Relaxed structures from a DFT study of these cases:
- an In vacancy with added 2 H near the interface of amorphous HfO2 on amorphous In3GaZn2O8
- an In vacancy near the interface of amorphous HfO2 on amorphous In3GaZn2O8

They can include metastable forms and reference structures, such as a clean host or a free molecule. Learned potentials proposed many of the starting structures, and made any amorphous part.

A periodic cell (Ga10H2Hf40In29O160Zn20, charge -1), relaxed in r2SCAN:
261
Lattice="11 0 0 0 11 0 0 0 26.6804" pbc="T T T"
O 4.34 5.738 0.321
In 1.716 9.248 0.259
O 5.065 0.002 0.5
Ga 0.826 4.079 0.746
O 3.466 8.257 0.713
O 10.495 5.389 0.908
In 9.608 1.83 0.955
Zn 5.074 1.863 1.093
O 0.392 7.781 1.121
O 6.999 5.282 1.423
Zn 6.888 7.367 1.415
O 7.398 9.664 1.48
O 8.834 7.333 1.567
In 9.591 9.383 1.787
O 0.578 2.607 1.914
In 4.859 9.5 1.95
O 0.68 10.217 1.88
In 1.874 0.953 1.983
O 1.931 5.052 1.974
In 3.645 6.499 2.103
Zn 7.211 0.398 2.344
In 8.876 5.251 2.342
O 3.57 2.149 2.425
Ga 0.719 6.451 2.406
O 9.222 0.4 2.482
O 6.434 2.26 2.514
Zn 5.932 4.102 2.472
O 5.373 7.599 2.747
O 9.139 3.185 2.755
O 3.114 10.401 2.907
Zn 3.022 3.793 3.296
O 2.102 7.348 3.276
O 4.593 5.012 3.45
O 5.758 10.687 3.554
O 10.489 5.92 3.662
In 1.503 9.254 3.676
Zn 4.213 0.832 3.852
O 10.235 9.071 3.866
Zn 7.76 2.433 3.988
In 10.993 3.348 4.001
O 7.863 5.595 4.228
O 0.685 1.239 4.256
In 9.923 0.104 4.524
In 5.745 6.569 4.659
In 9.221 7.358 4.674
O 1.848 3.957 4.777
O 7.98 0.669 4.944
O 7.265 8.084 4.854
In 6.616 9.923 5.345
O 3.476 1.312 5.507
O 9.745 3.591 5.623
O 3.802 6.894 5.641
O 7.01 3.07 5.685
O 1.817 9.35 5.719
Ga 8.043 4.631 5.858
In 1.519 1.062 6.243
In 2.61 5.231 6.255
O 4.714 9.68 6.316
O 6.29 5.502 6.356
O 10.617 0.009 6.515
O 9.885 7.932 6.542
Ga 3.306 8.461 6.474
Ga 4.226 0.371 6.932
Zn 5.474 3.54 6.903
In 7.6 1.41 6.979
Zn 0.322 9.147 7.002
O 7.428 10.338 7.225
O 5.54 1.518 7.443
O 8.818 5.304 7.405
O 0.973 5.485 7.45
O 3.825 4.223 7.544
In 10.546 3.938 7.665
O 2.706 0.237 7.926
O 0.839 2.216 7.91
Ga 9.08 7.05 7.911
O 9.06 2.291 8.096
Zn 6.259 6.065 8.155
O 2.709 8.071 8.157
In 10.306 0.558 8.576
O 7.481 7.576 8.701
O 6.363 3.99 8.758
Zn 1.364 6.753 8.905
O 0.47 9.764 8.856
In 6.998 9.684 9.136
O 10.337 6.994 9.246
Zn 2.16 1.828 9.311
Zn 5.389 1.235 9.468
In 4.391 4.426 9.616
In 2.644 9.603 9.639
O 4.903 10.306 9.632
O 7.261 1.151 9.736
O 9.033 10.028 9.75
In 8.008 3.328 9.778
O 10.011 4.228 9.796
O 5.27 6.334 9.799
O 3.983 2.412 9.89
O 2.656 5.696 10.135
H 3.245 6.464 10.271
Ga 10.481 8.783 10.253
O 10.422 1.212 10.528
O 1.24 7.991 10.612
O 2.316 0.389 10.746
Ga 9.76 5.914 10.771
In 6.91 7.057 10.917
O 1.673 2.997 11.156
O 7.962 5.277 11.17
O 6.62 9.078 11.205
In 8.534 0.552 11.276
O 9.131 7.662 11.309
In 10.624 3.045 11.597
Ga 5.043 10.008 11.603
O 3.503 8.964 11.732
Zn 0.749 0.36 11.834
O 8.493 2.696 11.799
In 3.526 1.893 11.918
O 4.056 4.102 12.04
In 2.045 4.857 12.045
O 10.881 5.25 12.14
O 10.855 9.664 12.073
O 5.383 0.82 12.23
H 4.514 7.4 12.22
O 5.263 6.888 12.63
In 1.546 8.32 12.666
Zn 8.091 4.266 12.912
In 9.203 8.762 13.092
O 8.097 10.675 13.067
O 10.831 1.503 13.15
Ga 4.903 5.133 13.254
O 2.32 6.455 13.432
O 2.627 0.999 13.593
O 5.223 9.835 13.734
O 6.4 4.241 13.763
O 1.244 3.906 13.919
O 10.79 7.543 13.857
O 7.77 7.669 14.06
Zn 5.961 8.092 14.124
Hf 6.368 0.417 14.19
Zn 3.381 10.352 14.334
O 9.274 4.653 14.396
Hf 0.105 5.655 14.364
Zn 9.783 0.716 14.662
Hf 1.194 2.05 14.675
O 2.261 8.763 14.723
O 4.314 5.305 15.007
O 5.244 1.966 15.063
O 8.079 0.48 15.392
Hf 3.118 6.978 15.397
O 0.477 10.951 15.388
Zn 8.354 6.721 15.569
O 10.444 2.432 15.672
Hf 5.854 3.932 15.742
O 4.896 7.969 15.732
O 1.539 5.841 15.957
O 2.478 2.415 16.219
O 5.865 10.792 16.188
O 10.061 5.995 16.256
O 3.125 10.759 16.298
O 7.521 2.853 16.356
Hf 9.302 3.907 16.393
O 6.959 5.498 16.37
Hf 1.38 9.756 16.642
Hf 4.354 1.257 16.817
O 7.648 7.977 17.041
Hf 5.815 8.97 17.226
Hf 7.792 0.956 17.308
O 4.698 3.439 17.322
O 2.516 7.836 17.344
O 10.812 8.32 17.383
O 0.127 4.12 17.615
Hf 0.648 6.452 17.699
O 9.478 10.708 17.652
Hf 2.008 3.343 17.902
O 8.634 4.674 18.195
O 5.945 1.308 18.305
O 9.235 2.09 18.269
Hf 7.085 6.043 18.338
Hf 9.045 8.835 18.326
O 5.319 7.417 18.458
O 7.231 10.056 18.54
O 1.298 10.686 18.469
O 4.49 9.923 18.552
O 3.368 1.922 18.665
O 2.192 5.18 18.763
O 0.898 2.147 19.123
Hf 10.487 0.576 19.224
O 5.988 4.84 19.346
Hf 3.586 8.161 19.35
Hf 5.237 3.026 19.424
Hf 10.034 3.688 19.43
O 10.674 5.878 19.522
O 8.356 7.21 19.485
O 1.462 7.721 19.751
O 10.009 9.508 19.998
Hf 5.916 10.736 20.049
Hf 2.505 0.682 20.061
O 6.817 2.446 20.501
O 4.512 1.061 20.721
O 9.824 1.946 20.712
O 8.697 4.516 20.725
Hf 1.518 5.782 20.658
O 3.615 6.619 20.677
O 2.722 9.709 20.727
O 5.116 9.082 20.943
O 0.647 0.193 21.001
O 4.281 3.712 21.131
O 0.471 4 21.051
Hf 9.289 6.358 21.14
Hf 0.701 9.087 21.191
O 7.349 10.703 21.402
O 2.297 1.938 21.7
O 0.09 6.986 21.9
Hf 7.48 3.489 21.989
Hf 0.317 2.149 22.075
O 8.021 7.623 22.09
Hf 4.394 5.505 22.21
O 6.406 5.211 22.382
O 2.256 5.639 22.548
Hf 4.139 2.161 22.638
Hf 3.909 9.142 22.581
Hf 8.202 9.537 22.663
O 1.959 8.569 22.82
O 10.217 9.409 22.795
O 4.178 0.044 23.109
O 8.851 5.374 23.083
O 6.179 2.367 23.248
O 8.888 2.618 23.272
O 4.803 7.372 23.282
O 4.032 4.063 23.62
O 0.603 0.672 23.725
O 0.427 3.25 23.816
Hf 7.252 6.596 23.801
Hf 1.341 6.876 23.827
O 8.612 10.927 24.248
O 7.267 8.658 24.266
Hf 9.718 4.208 24.539
O 3.204 1.849 24.552
Hf 7.519 1.707 24.67
Hf 10.5 10.254 24.691
O 6.125 0.193 24.91
O 10.924 5.91 24.906
O 3.744 9.206 24.855
O 5.754 5.789 24.997
O 2.794 6.31 25.055
O 0.574 8.507 25.238
Hf 4.118 0.129 25.252
Hf 1.165 1.897 25.269
O 8.038 3.511 25.488
O 8.395 6.269 25.489
Hf 3.856 4.309 25.593
Hf 4.481 7.382 25.584
Hf 7.266 9.903 26.083
O 10.834 0.571 26.199
O 10.59 3.124 26.2
O 9.275 9.154 26.218
O 2.162 3.511 26.282
Zn 6.746 4.676 26.302
O 5.282 3.134 26.351
Hf 10.017 7.112 26.355
O 2.378 0.314 26.501
O 7.926 0.964 26.624
O 6.036 8.287 26.559

A periodic cell (Ga10H2Hf40In29O160Zn20, charge -1), relaxed in r2SCAN:
261
Lattice="11 0 0 0 11 0 0 0 26.6804" pbc="T T T"
O 4.334 5.73 0.317
In 1.707 9.245 0.252
O 5.045 0.002 0.504
Ga 0.824 4.074 0.735
O 3.453 8.25 0.712
In 9.609 1.829 0.947
O 10.492 5.385 0.909
Zn 5.034 1.865 1.071
O 0.38 7.782 1.12
O 6.992 5.287 1.412
Zn 6.885 7.375 1.404
O 7.397 9.641 1.461
O 8.832 7.326 1.577
In 9.582 9.377 1.785
O 0.55 2.608 1.905
In 4.843 9.491 1.94
O 0.667 10.215 1.882
In 1.851 0.954 1.98
O 1.921 5.039 1.979
In 3.635 6.491 2.096
Zn 7.191 0.413 2.237
In 8.862 5.246 2.335
O 3.542 2.155 2.402
Zn 5.901 4.1 2.416
Ga 0.707 6.442 2.392
O 9.201 0.399 2.473
O 6.399 2.259 2.505
O 5.367 7.591 2.737
O 9.108 3.181 2.779
O 3.102 10.401 2.906
Zn 3.006 3.785 3.307
O 2.09 7.335 3.269
O 4.583 4.997 3.436
O 5.766 10.697 3.514
O 10.488 5.903 3.66
In 1.498 9.243 3.666
Zn 4.225 0.842 3.805
O 10.226 9.079 3.876
Zn 7.701 2.405 3.984
In 10.959 3.395 3.99
O 0.664 1.283 4.24
O 7.872 5.597 4.233
In 9.917 0.129 4.501
In 5.752 6.548 4.637
In 9.21 7.356 4.669
O 1.828 3.922 4.795
O 7.251 8.078 4.847
O 7.974 0.665 4.966
In 6.615 9.927 5.306
O 3.467 1.373 5.443
O 3.815 6.884 5.598
O 7.027 3.061 5.708
O 9.77 3.661 5.664
O 1.808 9.284 5.71
Ga 8.062 4.627 5.859
In 1.506 1.228 6.217
In 2.573 5.264 6.23
O 4.693 9.723 6.248
O 6.286 5.472 6.337
Ga 3.33 8.45 6.426
O 10.631 0.081 6.492
O 9.841 7.956 6.543
Ga 4.211 0.42 6.844
Zn 5.463 3.566 6.89
Zn 0.272 9.189 6.914
In 7.58 1.391 7.006
O 7.383 10.316 7.222
O 5.515 1.535 7.448
O 0.938 5.597 7.402
O 3.78 4.191 7.476
O 8.762 5.34 7.457
In 10.557 4.014 7.693
O 2.695 0.308 7.852
O 0.83 2.277 7.94
Ga 9.147 7.077 7.965
O 9.023 2.329 8.11
Zn 6.457 6.019 8.138
O 2.887 8.043 8.158
In 10.306 0.598 8.556
O 6.28 4.092 8.835
O 7.53 7.562 8.777
O 0.459 9.773 8.771
Zn 1.513 6.727 8.999
In 7.029 9.693 9.148
O 10.422 7.041 9.296
Zn 2.095 1.948 9.414
In 2.577 9.728 9.384
Zn 5.322 1.189 9.461
H 4.498 7.097 9.518
In 4.22 4.461 9.562
O 7.209 1.081 9.688
O 5.219 6.463 9.668
O 9.074 10.046 9.738
O 4.794 10.255 9.738
In 7.981 3.383 9.765
O 10.008 4.264 9.793
O 3.965 2.402 9.905
O 2.526 5.51 10.069
Ga 10.536 8.819 10.255
O 10.427 1.252 10.503
O 1.395 8.165 10.613
O 2.282 0.341 10.744
Ga 9.764 5.942 10.785
O 7.955 5.29 11.139
In 6.922 7.096 11.056
In 8.528 0.59 11.245
O 1.674 2.934 11.222
O 6.647 9.14 11.188
O 9.139 7.683 11.339
In 10.623 3.086 11.611
O 8.482 2.717 11.74
Ga 5.137 10.09 11.692
H 2.852 10.305 11.717
Zn 0.705 0.411 11.839
In 3.595 1.998 11.983
O 4.092 4.128 12.03
In 2.083 4.906 11.981
O 10.883 5.264 12.138
O 10.85 9.682 12.072
O 3.329 9.558 12.2
O 5.433 0.892 12.26
O 5.507 6.8 12.603
In 1.468 8.298 12.727
Zn 8.088 4.261 12.905
In 9.201 8.82 13.115
O 8.129 10.75 13.051
O 10.805 1.535 13.15
Ga 5.032 5.157 13.2
O 2.271 6.457 13.449
O 2.642 1.043 13.581
O 6.413 4.074 13.75
O 5.352 9.833 13.735
O 1.257 3.914 13.894
O 10.762 7.541 13.867
Zn 5.926 7.99 14.066
Hf 6.417 0.435 14.232
O 7.804 7.821 14.175
Zn 3.401 10.322 14.27
O 9.284 4.649 14.374
Hf 0.127 5.642 14.36
Zn 9.799 0.734 14.677
Hf 1.21 2.07 14.66
O 2.235 8.734 14.77
O 4.364 5.307 14.959
O 5.221 1.944 15.083
O 8.117 0.426 15.419
Hf 3.133 6.947 15.387
O 0.492 10.952 15.367
Zn 8.388 6.736 15.569
O 10.451 2.444 15.668
Hf 5.848 3.914 15.723
O 4.892 7.974 15.713
O 1.56 5.809 15.968
O 2.471 2.404 16.222
O 10.076 5.976 16.25
O 5.893 10.799 16.215
O 7.522 2.817 16.348
O 7.003 5.462 16.341
O 3.146 10.739 16.255
Hf 9.288 3.902 16.383
Hf 1.397 9.746 16.61
Hf 4.355 1.236 16.823
O 7.646 7.942 17.07
Hf 5.822 8.953 17.207
Hf 7.797 0.933 17.323
O 4.701 3.425 17.321
O 2.533 7.807 17.36
O 10.82 8.304 17.376
O 0.125 4.106 17.62
Hf 0.657 6.437 17.698
O 9.493 10.687 17.658
Hf 2.005 3.33 17.904
O 8.636 4.653 18.198
O 5.949 1.296 18.321
O 9.239 2.066 18.279
Hf 7.095 6.03 18.317
Hf 9.055 8.817 18.326
O 5.317 7.4 18.441
O 4.494 9.907 18.544
O 7.242 10.041 18.54
O 1.317 10.673 18.459
O 3.37 1.912 18.668
O 2.195 5.164 18.77
O 0.9 2.132 19.126
Hf 10.5 0.556 19.221
O 5.99 4.834 19.334
Hf 3.58 8.14 19.317
Hf 5.24 3.021 19.415
Hf 10.037 3.667 19.427
O 10.675 5.862 19.523
O 8.357 7.186 19.486
O 1.454 7.703 19.749
O 10.013 9.485 20.003
Hf 5.925 10.723 20.044
Hf 2.515 0.659 20.053
O 6.816 2.446 20.506
O 4.518 1.044 20.723
O 9.832 1.923 20.716
O 8.708 4.496 20.734
Hf 1.517 5.767 20.655
O 3.614 6.614 20.671
O 2.734 9.683 20.719
O 0.66 0.171 20.998
O 5.14 9.078 20.952
O 4.28 3.701 21.125
O 0.477 3.983 21.051
Hf 9.289 6.343 21.133
Hf 0.708 9.069 21.186
O 7.367 10.708 21.392
O 2.304 1.92 21.694
O 0.087 6.971 21.905
Hf 7.478 3.483 21.991
Hf 0.328 2.132 22.064
O 8.024 7.615 22.087
Hf 4.391 5.494 22.196
O 6.402 5.207 22.374
O 2.256 5.628 22.546
Hf 4.141 2.148 22.628
Hf 3.914 9.13 22.565
Hf 8.203 9.531 22.651
O 1.959 8.556 22.818
O 10.215 9.403 22.795
O 4.178 0.03 23.108
O 8.84 5.364 23.089
O 6.178 2.36 23.257
O 8.879 2.606 23.28
O 4.801 7.362 23.283
O 4.03 4.051 23.612
O 0.605 0.659 23.724
O 0.426 3.237 23.809
Hf 7.243 6.592 23.791
Hf 1.336 6.866 23.817
O 7.26 8.653 24.255
O 8.602 10.916 24.257
O 3.203 1.839 24.55
Hf 9.719 4.19 24.528
Hf 7.511 1.703 24.675
Hf 10.497 10.245 24.684
O 6.119 0.185 24.916
O 10.915 5.9 24.903
O 3.731 9.194 24.854
O 5.745 5.779 24.99
O 2.786 6.294 25.053
Hf 4.11 0.115 25.245
O 0.569 8.497 25.235
Hf 1.165 1.887 25.263
O 8.047 3.5 25.501
O 8.378 6.279 25.494
Hf 3.853 4.303 25.58
Hf 4.47 7.372 25.573
Hf 7.267 9.882 26.06
O 10.824 0.568 26.196
O 10.592 3.121 26.193
O 9.275 9.142 26.213
O 5.287 3.138 26.348
O 2.163 3.502 26.279
Zn 6.755 4.684 26.286
Hf 10.012 7.104 26.346
O 2.366 0.306 26.498
O 6.024 8.282 26.544
O 7.909 0.956 26.645

A periodic cell (Ga10H2Hf40In29O160Zn20, charge -1), relaxed in r2SCAN:
261
Lattice="11 0 0 0 11 0 0 0 26.6804" pbc="T T T"
In 1.708 9.232 0.243
O 4.336 5.728 0.319
O 5.045 0.005 0.504
Ga 0.82 4.069 0.734
O 3.455 8.248 0.717
O 10.49 5.382 0.917
In 9.609 1.823 0.954
Zn 5.052 1.869 1.067
O 0.385 7.776 1.121
O 6.987 5.285 1.419
Zn 6.885 7.371 1.4
O 7.392 9.641 1.464
O 8.831 7.326 1.573
In 9.574 9.38 1.788
In 1.863 0.942 1.939
O 0.558 2.597 1.909
In 4.848 9.492 1.936
O 0.661 10.211 1.872
O 1.921 5.04 1.968
In 3.636 6.495 2.096
Zn 7.19 0.419 2.232
In 8.86 5.248 2.339
O 3.546 2.145 2.382
Zn 5.904 4.105 2.441
Ga 0.704 6.437 2.394
O 9.195 0.398 2.493
O 6.394 2.262 2.524
O 5.371 7.595 2.743
O 9.101 3.179 2.771
O 3.1 10.4 2.898
Zn 2.999 3.778 3.261
O 2.086 7.329 3.276
O 4.571 5.001 3.445
O 5.766 10.699 3.515
In 1.488 9.243 3.649
O 10.483 5.908 3.666
Zn 4.222 0.845 3.797
O 10.219 9.073 3.876
Zn 7.704 2.397 4.004
In 10.947 3.366 3.981
O 7.86 5.607 4.229
O 0.628 1.265 4.261
In 9.9 0.101 4.534
In 5.753 6.564 4.638
In 9.223 7.355 4.691
O 1.825 3.901 4.755
O 7.266 8.083 4.882
O 7.97 0.666 5.004
In 6.605 9.934 5.308
O 3.465 1.371 5.437
O 9.731 3.645 5.633
O 3.808 6.897 5.594
O 6.998 3.062 5.721
O 1.79 9.305 5.691
Ga 8.034 4.628 5.848
In 1.503 1.187 6.202
In 2.586 5.244 6.154
O 4.684 9.715 6.249
O 6.275 5.482 6.337
Ga 3.305 8.464 6.411
O 10.63 0.038 6.536
O 9.889 7.958 6.562
Ga 4.199 0.414 6.843
Zn 5.437 3.583 6.921
In 7.543 1.403 7.043
Zn 0.326 9.184 6.985
O 7.31 10.332 7.246
O 0.899 5.539 7.289
O 8.769 5.352 7.435
O 5.474 1.556 7.456
O 3.759 4.255 7.498
In 10.513 3.975 7.658
O 2.664 0.26 7.816
O 0.819 2.276 7.904
Ga 9.171 7.071 7.963
O 9.023 2.34 8.098
Zn 6.47 6.034 8.136
O 2.779 8.081 8.126
In 10.309 0.619 8.56
O 6.266 4.143 8.843
Zn 1.466 6.652 8.776
O 7.557 7.559 8.771
O 0.432 9.729 8.893
In 6.909 9.637 9.133
O 10.477 7.089 9.321
Zn 2.077 1.997 9.371
Zn 5.297 1.211 9.476
H 4.509 7.161 9.49
In 2.608 9.778 9.459
In 4.209 4.517 9.591
O 7.182 1.258 9.692
O 5.217 6.518 9.654
O 8.939 10.104 9.681
O 4.781 10.272 9.703
In 7.961 3.407 9.78
O 9.991 4.289 9.775
O 3.948 2.457 9.861
O 2.527 5.66 10.09
Ga 10.294 8.873 10.203
O 10.38 1.23 10.512
H 2.422 7.276 10.615
O 2.267 0.464 10.656
O 1.824 8.06 10.681
Ga 9.754 5.943 10.789
O 7.944 5.31 11.148
In 6.888 7.103 11.112
In 8.444 0.635 11.227
O 1.646 3.014 11.161
O 6.557 9.139 11.182
O 9.085 7.707 11.3
In 10.621 3.07 11.62
Ga 5.008 10.051 11.742
Zn 0.74 0.36 11.785
O 8.498 2.748 11.774
In 3.554 1.942 11.916
O 10.926 9.57 11.898
O 4.072 4.137 11.991
In 2.065 4.912 12.001
O 10.87 5.296 12.136
O 5.426 0.866 12.235
O 3.347 9.536 12.38
O 5.464 6.781 12.62
In 1.586 8.394 12.796
Zn 8.088 4.295 12.925
O 8.207 10.735 13.03
O 10.865 1.482 13.12
In 9.238 8.82 13.106
Ga 5.008 5.128 13.203
O 2.258 6.464 13.47
O 2.675 1.131 13.602
O 6.403 4.058 13.739
O 5.455 9.844 13.8
O 1.223 3.935 13.885
O 10.804 7.606 13.853
O 7.821 7.735 14.074
Zn 5.936 7.983 14.067
Hf 6.443 0.457 14.226
Zn 3.412 10.35 14.223
O 9.286 4.698 14.378
Hf 0.139 5.691 14.362
Zn 9.816 0.738 14.648
Hf 1.223 2.088 14.658
O 2.221 8.709 14.871
O 4.357 5.281 14.964
O 5.227 1.941 15.091
O 8.141 0.416 15.401
Hf 3.15 6.938 15.419
O 0.512 10.962 15.361
Zn 8.38 6.729 15.545
O 10.43 2.451 15.632
Hf 5.852 3.904 15.723
O 4.916 7.957 15.723
O 1.565 5.804 15.979
O 2.468 2.41 16.232
O 3.175 10.743 16.225
O 5.938 10.832 16.249
O 7.537 2.812 16.336
O 7.007 5.459 16.335
O 10.088 6.002 16.251
Hf 9.294 3.916 16.373
Hf 1.414 9.757 16.602
Hf 4.369 1.234 16.83
O 7.662 7.957 17.039
Hf 5.835 8.966 17.204
Hf 7.804 0.925 17.309
O 4.717 3.422 17.325
O 2.567 7.777 17.398
O 10.849 8.315 17.379
O 0.123 4.099 17.615
O 9.505 10.687 17.649
Hf 0.668 6.443 17.706
Hf 2.005 3.328 17.914
O 8.639 4.652 18.193
O 5.967 1.302 18.338
O 9.243 2.06 18.283
Hf 7.097 6.033 18.31
Hf 9.069 8.817 18.314
O 5.346 7.415 18.45
O 4.501 9.915 18.544
O 7.257 10.034 18.548
O 1.336 10.684 18.464
O 3.378 1.915 18.673
O 2.195 5.159 18.779
O 0.902 2.134 19.136
Hf 10.506 0.554 19.221
O 5.998 4.839 19.331
Hf 3.592 8.139 19.317
Hf 5.249 3.023 19.418
Hf 10.034 3.663 19.424
O 10.678 5.862 19.522
O 8.365 7.189 19.473
O 1.457 7.702 19.761
O 10.022 9.485 19.996
Hf 5.938 10.73 20.045
Hf 2.523 0.657 20.054
O 6.819 2.454 20.519
O 4.525 1.045 20.729
O 9.835 1.92 20.719
O 8.71 4.498 20.733
Hf 1.518 5.766 20.658
O 3.621 6.613 20.672
O 2.742 9.681 20.723
O 0.667 0.17 21.001
O 5.152 9.086 20.96
O 4.284 3.703 21.127
O 0.475 3.985 21.054
Hf 9.29 6.346 21.126
Hf 0.712 9.069 21.188
O 7.377 10.718 21.397
O 2.309 1.921 21.696
O 0.084 6.97 21.911
Hf 7.484 3.489 22
Hf 0.333 2.134 22.06
O 8.025 7.615 22.085
Hf 4.392 5.494 22.196
O 6.403 5.21 22.377
O 2.259 5.629 22.548
Hf 4.144 2.149 22.627
Hf 3.917 9.131 22.563
Hf 8.202 9.532 22.652
O 1.961 8.555 22.821
O 10.213 9.406 22.797
O 4.18 0.03 23.111
O 8.84 5.36 23.09
O 6.18 2.364 23.265
O 8.88 2.605 23.289
O 4.801 7.362 23.287
O 4.03 4.052 23.614
O 0.605 0.658 23.723
O 0.426 3.237 23.81
Hf 7.245 6.591 23.79
Hf 1.335 6.865 23.816
O 7.261 8.651 24.258
O 8.601 10.915 24.265
Hf 9.717 4.192 24.533
O 3.203 1.839 24.552
Hf 7.51 1.706 24.68
Hf 10.495 10.247 24.684
O 6.12 0.184 24.918
O 10.918 5.898 24.909
O 3.729 9.194 24.86
O 5.749 5.78 24.993
O 2.785 6.294 25.057
Hf 4.112 0.115 25.242
O 0.564 8.495 25.234
Hf 1.162 1.89 25.257
O 8.049 3.5 25.51
O 8.38 6.276 25.495
Hf 3.853 4.301 25.581
Hf 4.471 7.369 25.57
Hf 7.267 9.88 26.06
O 10.823 0.572 26.197
O 10.592 3.12 26.198
O 9.275 9.144 26.218
O 5.293 3.135 26.339
O 2.165 3.495 26.285
Zn 6.753 4.684 26.291
Hf 10.011 7.104 26.349
O 2.364 0.296 26.493
O 6.021 8.283 26.548
O 7.904 0.955 26.657
